Relaxed surfaces of CdAgInS3 (I-42d)

Miller indices refer to the conventional cell with roughly a = 5.8 Å, c = 34.6 Å. A slab's termination, or an adsorbate's site, needn't be the most stable one. Unless it was free, the lattice is the bulk crystal's, which may come from another functional.

A (110) slab (12 Ag, 12 Cd, 12 In and 36 S atoms), relaxed in r2SCAN+rVV10:
72
Lattice="8.2956 0 0 -4.1478 17.083 0 0 0 24.8918" pbc="T T F"
S 6.267 1.296 6.77
S -2.113 12.866 6.772
S 6.324 7.035 7.14
S 2.052 7.081 7.129
S 2.069 1.412 7.315
S 2.038 12.923 7.323
Cd 4.28 0.309 7.728
In 4.228 11.947 7.735
Cd 8.191 0.235 7.805
In 0.056 5.969 7.85
Ag 4.173 6.027 7.833
Ag -0.221 11.8 7.877
Ag 6.188 2.426 8.989
Ag -2.079 13.912 9.05
Cd -2.069 8.529 9.147
Cd 2.153 8.541 9.172
In 2.095 2.793 9.347
S -0.054 4.045 9.339
S 4.196 10.032 9.258
S 4.204 4.082 9.425
In 1.968 14.224 9.412
S -0.089 15.571 9.426
S 0.033 9.931 9.491
S 4.124 15.469 9.487
Ag -0.013 5.684 11.32
S 2.153 7.02 11.27
S 6.157 7.073 11.278
S 2.034 1.391 11.401
S 6.228 1.371 11.373
In 4.176 5.593 11.4
Ag 4.167 11.399 11.43
S -2.001 12.805 11.4
In 0.019 11.364 11.517
S 2.039 12.798 11.452
Cd -0.031 17.029 11.529
Cd 4.141 16.973 11.543
Cd 2.067 8.432 13.348
In 6.241 2.823 13.375
S -0.034 4.257 13.44
Cd 6.191 8.488 13.363
Ag 2.093 2.857 13.462
S 4.22 4.264 13.492
S 0.006 9.912 13.519
S 4.108 9.933 13.49
In -2.045 14.134 13.492
Ag 2.061 14.226 13.572
S -0.064 15.614 13.614
S 4.227 15.562 13.622
S 6.255 1.389 15.401
S 2.05 6.927 15.405
In -0.106 5.682 15.479
S 6.132 7.03 15.466
In 4.169 11.334 15.545
S -2.018 12.624 15.466
S 2.122 1.49 15.634
S 2.02 12.587 15.553
Cd 0.079 0 15.72
Cd 0.004 17.07 15.744
Ag 4.142 5.371 15.842
Ag -0.033 10.968 15.902
Ag 6.001 3.258 17.015
In 2.13 14.51 17.042
Cd 1.969 8.777 17.087
Ag -2.048 14.569 17.059
In 2.154 3.405 17.157
Cd -1.942 8.851 17.164
S -0.035 4.381 17.569
S 4.143 9.953 17.576
S 0.102 15.576 17.752
S 4.126 15.622 17.763
S 4.109 4.324 18.12
S 0.045 9.838 18.122

A (105) slab (12 Ag, 12 Cd, 12 In and 36 S atoms), relaxed in r2SCAN+rVV10 with the first 26 atoms held:
72
Lattice="5.8659 0 0 -2.9329 22.5141 0 0 0 27.4956" pbc="T T F"
S 4.437 9.026 11.394
Ag 2.933 6.999 11.651
S 4.431 4.946 11.821
Ag 2.933 2.892 11.99
S 4.437 0.866 12.247
Cd 0 21.354 12.377
S 1.418 19.271 12.572
In 0 17.253 12.722
S 1.466 15.268 12.91
Ag 0 13.194 13.103
S 1.515 11.174 13.352
Cd 0 9.141 13.49
S 1.428 7.052 13.693
In 0 5.04 13.835
S 1.435 3.035 14.046
In 0 1.03 14.257
S -1.505 21.532 14.399
Cd 2.933 19.443 14.602
S -1.418 17.41 14.74
Ag 2.933 15.391 14.989
S -1.466 13.317 15.183
In 2.933 11.332 15.37
S 4.351 9.313 15.52
Cd 2.933 7.231 15.715
S 4.437 5.205 15.845
Ag 2.933 3.178 16.102
S -1.137 8.749 7.084
S 4.484 4.671 7.717
Ag 3.349 6.913 8.043
Ag 2.969 9.998 7.976
S 1.505 19.065 8.012
S 4.407 0.546 8.078
Cd 3.277 2.719 8.52
S 1.683 15.022 8.755
In 0.384 20.996 8.755
Ag 0.46 17.178 9.179
In -0.117 8.836 9.28
S 1.265 10.946 9.303
S 1.416 6.896 9.611
Cd 0.261 13.257 9.591
In -0.053 4.915 9.734
S 1.336 2.847 10.02
Cd 0.029 0.706 10.142
Ag 2.565 19.12 10.278
S -1.485 21.109 10.318
S -1.496 17.235 10.743
In 2.905 15.244 10.858
S -1.63 13.151 11.143
Cd 2.897 10.977 11.249
S 4.473 1.122 16.279
S 1.427 19.698 16.646
Ag -0.211 21.822 16.567
Cd 0.015 17.595 16.85
S 1.321 15.459 16.934
In -0.033 13.361 17.24
S 1.445 11.389 17.362
S 1.441 7.503 17.766
Ag -0.358 9.501 17.81
Cd 0.036 5.378 17.957
S 1.338 3.246 18.074
In -2.571 19.84 18.181
In -0.078 1.202 18.439
Cd 3.283 15.571 18.419
S -1.394 21.821 18.781
Ag 3.418 11.493 18.926
S -1.492 17.795 18.898
In 3.312 7.629 19.326
S -1.299 13.694 19.293
Cd 3.3 3.358 19.603
S 4.394 5.562 20.003
S 4.424 9.572 20.063
S 4.285 1.272 20.284

A (103) slab (8 Ag, 8 Cd, 8 In and 24 S atoms), relaxed in r2SCAN+rVV10 with the first 18 atoms held:
48
Lattice="5.8659 0 0 -2.9329 19.2159 0 0 0 25.4232" pbc="T T F"
In 2.933 0.998 11.082
In 0 7.474 11.118
Cd 2.933 13.844 11.1
S 1.428 5.55 11.722
S -1.428 11.903 11.695
S 1.466 18.327 11.724
Cd 0 3.565 12.404
Ag 2.933 9.991 12.415
Ag 0 16.354 12.393
S 1.515 1.619 13.008
S 4.431 8.033 13.056
S 1.515 14.447 13.103
Ag 2.933 6.074 13.697
Cd 0 12.501 13.708
Ag 2.933 18.928 13.719
S 4.437 4.163 14.416
S 1.428 10.516 14.389
S -1.466 16.955 14.387
S -1.111 10.694 7.585
S 1.654 17.278 7.72
Ag 2.987 12.106 8.187
Ag 3.366 9.152 8.949
Cd 0.296 15.707 8.899
S 1.728 0.335 9.026
S 4.681 6.938 9.03
S 1.272 13.342 9.242
Ag 0.065 1.919 9.455
In -0.071 11.268 9.698
In 2.908 17.835 9.678
Cd 3.222 5.39 10.084
S 4.195 3.085 10.512
S 1.429 9.398 10.465
S -1.593 15.885 10.478
In 2.872 15.138 15.04
Cd 2.924 2.191 15.08
In -0.007 8.547 15.075
S 4.271 0.183 15.607
S -1.719 13.021 15.576
S 1.621 6.776 15.78
In 0.451 4.705 15.855
Cd 3.263 10.659 16.01
In -0.066 17.471 16.457
Ag 0.026 14.171 16.633
S 1.457 2.877 17.036
Cd 0.33 0.564 17.112
S -1.273 9.005 17.063
S 1.675 15.768 17.11
S -1.338 18.165 18.352

A (106) slab (20 Ag, 20 Cd, 20 In and 60 S atoms), relaxed in r2SCAN+rVV10:
120
Lattice="5.8659 0 0 0 49.0513 0 0 0 22.6812" pbc="T T F"
S 1.647 26.035 6.742
S 1.239 30.074 6.673
S 1.411 38.396 6.715
S 1.337 42.467 6.829
S 1.54 9.494 7.015
S 1.525 21.755 7.019
S 1.334 34.07 6.996
S 1.647 17.518 7.245
S 1.29 46.422 7.158
S 1.545 13.441 7.385
Ag 0.348 36.329 7.416
S 1.324 1.303 7.539
S 1.651 5.32 7.463
Ag 0.564 23.962 7.47
Cd 0.287 27.86 7.475
Cd 0.187 40.343 7.468
In 0.209 31.982 7.599
Ag 0.517 19.663 7.735
Ag 0.504 7.519 7.974
In 0.443 11.362 7.971
Cd 0.398 15.569 7.999
In 0.38 44.299 8.022
In 0.19 48.339 8.14
Cd 0.23 3.533 8.231
Ag 2.576 29.845 8.787
Cd 2.662 38.251 8.837
Cd 2.844 25.8 8.9
In 2.825 34.149 8.949
S 4.175 36.206 8.909
In 2.915 21.761 8.974
S 4.391 23.801 8.988
S 4.101 32.021 9.023
S 4.307 27.996 9.131
S 4.158 40.354 9.126
Ag 2.48 42.367 9.104
S 4.381 19.748 9.217
Ag 2.573 9.445 9.297
In 2.963 17.729 9.287
Ag 2.521 46.223 9.405
S 4.365 7.473 9.494
S 4.432 11.359 9.517
Cd 3.045 13.512 9.454
S 4.36 15.652 9.534
S 4.256 44.287 9.45
Cd 2.834 1.343 9.598
In 2.851 5.546 9.581
S 4.21 48.217 9.677
S 4.208 3.4 9.778
Ag 5.848 31.97 10.891
Cd 5.718 36.154 10.877
Cd 5.843 23.809 11.017
S 1.373 34.133 10.995
S 1.602 21.886 11.136
S 1.434 25.944 11.1
In 5.75 27.852 11.132
S 1.379 29.892 11.087
S 1.277 38.27 11.062
In 5.578 40.203 11.121
Ag 0.168 19.801 11.164
S 1.545 17.667 11.341
S 1.231 42.192 11.341
In 5.75 7.481 11.55
S 1.602 13.447 11.545
Ag 0.168 15.532 11.517
S 1.379 5.441 11.594
S 1.434 9.389 11.581
In 5.578 44.181 11.561
S 1.277 46.115 11.619
S 1.373 1.2 11.687
Cd 5.843 11.524 11.664
Ag 5.848 3.363 11.79
Cd 5.718 48.23 11.805
S 4.208 31.933 12.903
S 4.21 36.167 13.004
S 4.36 19.681 13.147
In 2.851 29.787 13.101
Cd 2.834 33.99 13.083
Cd 3.045 21.821 13.228
S 4.432 23.974 13.164
S 4.365 27.861 13.187
S 4.256 40.097 13.231
Ag 2.521 38.162 13.276
In 2.963 17.604 13.394
Ag 2.573 25.889 13.384
S 4.381 15.585 13.464
S 4.307 7.337 13.55
Ag 2.48 42.018 13.578
S 4.158 44.03 13.555
In 2.825 1.184 13.732
S 4.101 3.312 13.658
S 4.391 11.532 13.693
In 2.915 13.572 13.708
Cd 2.844 9.533 13.781
Cd 2.662 46.133 13.844
S 4.175 48.179 13.772
Ag 2.576 5.488 13.894
Cd 0.23 31.8 14.45
In 0.19 36.045 14.541
Cd 0.398 19.764 14.682
In 0.443 23.971 14.711
Ag 0.504 27.814 14.707
In 0.38 40.086 14.659
Ag 0.517 15.67 14.947
In 0.209 3.351 15.082
S 1.324 34.03 15.142
Cd 0.287 7.473 15.206
Ag 0.564 11.372 15.211
S 1.651 30.013 15.219
Cd 0.187 44.041 15.213
S 1.545 21.892 15.296
Ag 0.348 48.055 15.265
S 1.647 17.815 15.436
S 1.29 37.962 15.523
S 1.334 1.263 15.685
S 1.525 13.578 15.662
S 1.54 25.839 15.666
S 1.647 9.298 15.939
S 1.337 41.917 15.852
S 1.239 5.259 16.008
S 1.411 45.989 15.967
